Relaxed surfaces of K2Pt2In (C2/c)

Miller indices refer to the conventional cell with roughly a = 10.2 Å, b = 6.6 Å, c = 7.9 Å, beta = 99.8°. A slab's termination, or an adsorbate's site, needn't be the most stable one. Unless it was free, the lattice is the bulk crystal's, which may come from another functional.

A (11-1) slab (4 In, 8 K and 8 Pt atoms), relaxed in RPBE with the first 8 atoms held:
20
Lattice="6.3255 0 0 1.3677 9.4848 0 0 0 24.3021" pbc="T T F"
K 6.442 4.826 10.371
Pt 3.197 3.746 10.734
In 3.385 6.483 11.176
K 1.606 0.886 11.611
K 6.087 8.599 12.691
In 4.309 3.002 13.126
Pt 4.496 5.739 13.568
K 1.251 4.658 13.932
K 3.062 5.544 7.705
In 3.344 9.247 8.313
K 5.178 1.405 8.562
Pt 2.169 2.39 8.795
Pt 5.217 7.775 9.572
Pt 1.497 7.797 9.695
Pt 6.196 1.687 14.607
Pt 2.476 1.709 14.73
Pt 5.524 7.094 15.508
K 2.515 8.079 15.74
In 4.349 0.237 15.989
K 4.632 3.941 16.597

A (11-1) slab with O added as an adsorbate (4 In, 8 K, 1 O and 8 Pt atoms), relaxed in RPBE with the first 11 atoms held:
21
Lattice="6.3255 0 0 1.3677 9.4848 0 0 0 24.3021" pbc="T T F"
K 3.062 5.544 6.455
In 3.344 9.247 7.063
K 5.178 1.405 7.312
Pt 2.169 2.39 7.545
Pt 5.217 7.775 8.322
Pt 1.497 7.797 8.445
K 6.442 4.826 9.121
Pt 3.197 3.746 9.484
In 3.385 6.483 9.926
K 1.606 0.886 10.361
K 6.087 8.599 11.441
In 4.286 3.01 11.861
Pt 4.431 5.692 12.272
K 1.295 4.854 12.805
Pt 6.232 1.773 13.329
Pt 2.461 1.739 13.545
Pt 5.43 6.998 14.209
In 4.401 0.414 14.764
K 2.536 8.246 15.083
K 4.627 4.007 15.354
O 6.268 8.085 15.715

A (11-1) slab with O added as an adsorbate (4 In, 8 K, 1 O and 8 Pt atoms), relaxed in RPBE with the first 11 atoms held:
21
Lattice="6.3255 0 0 1.3677 9.4848 0 0 0 24.3021" pbc="T T F"
K 3.062 5.544 6.455
In 3.344 9.247 7.063
K 5.178 1.405 7.312
Pt 2.169 2.39 7.545
Pt 5.217 7.775 8.322
Pt 1.497 7.797 8.445
K 6.442 4.826 9.121
Pt 3.197 3.746 9.484
In 3.385 6.483 9.926
K 1.606 0.886 10.361
K 6.087 8.599 11.441
In 4.396 3.063 11.796
Pt 4.54 5.686 12.244
K 1.345 4.463 12.849
O 1.27 0.649 12.99
Pt 5.822 1.505 13.413
Pt 3.041 1.468 13.483
Pt 5.592 6.869 14.288
K 2.59 7.867 14.289
In 5.84 9.398 15.154
K 4.65 3.856 15.447

A (11-1) slab with CO added as an adsorbate (1 C, 4 In, 8 K, 1 O and 8 Pt atoms), relaxed in RPBE with the first 11 atoms held:
22
Lattice="6.3255 0 0 1.3677 9.4848 0 0 0 24.3021" pbc="T T F"
K 3.062 5.544 6.455
In 3.344 9.247 7.063
K 5.178 1.405 7.312
Pt 2.169 2.39 7.545
Pt 5.217 7.775 8.322
Pt 1.497 7.797 8.445
K 6.442 4.826 9.121
Pt 3.197 3.746 9.484
In 3.385 6.483 9.926
K 1.606 0.886 10.361
K 6.087 8.599 11.441
In 4.237 3.032 11.921
Pt 4.384 5.753 12.359
K 1.22 4.695 12.79
Pt 6.093 1.617 13.362
Pt 2.364 1.671 13.472
Pt 5.446 6.742 14.479
In 4.212 0.132 14.624
K 2.439 8.079 14.613
K 4.452 3.661 15.533
C 6.238 6.615 16.155
O 6.742 6.413 17.207

A (11-1) slab (4 In, 8 K and 8 Pt atoms), relaxed in RPBE with the first 11 atoms held:
20
Lattice="6.3255 0 0 1.3677 9.4848 0 0 0 24.3021" pbc="T T F"
K 3.062 5.544 6.455
In 3.344 9.247 7.063
K 5.178 1.405 7.312
Pt 2.169 2.39 7.545
Pt 5.217 7.775 8.322
Pt 1.497 7.797 8.445
K 6.442 4.826 9.121
Pt 3.197 3.746 9.484
In 3.385 6.483 9.926
K 1.606 0.886 10.361
K 6.087 8.599 11.441
In 4.32 2.913 11.858
Pt 4.465 5.593 12.24
K 1.307 4.705 12.743
Pt 6.197 1.632 13.387
Pt 2.478 1.667 13.506
Pt 5.46 7.001 14.176
K 2.49 8.065 14.532
In 4.333 0.144 14.737
K 4.644 3.87 15.346
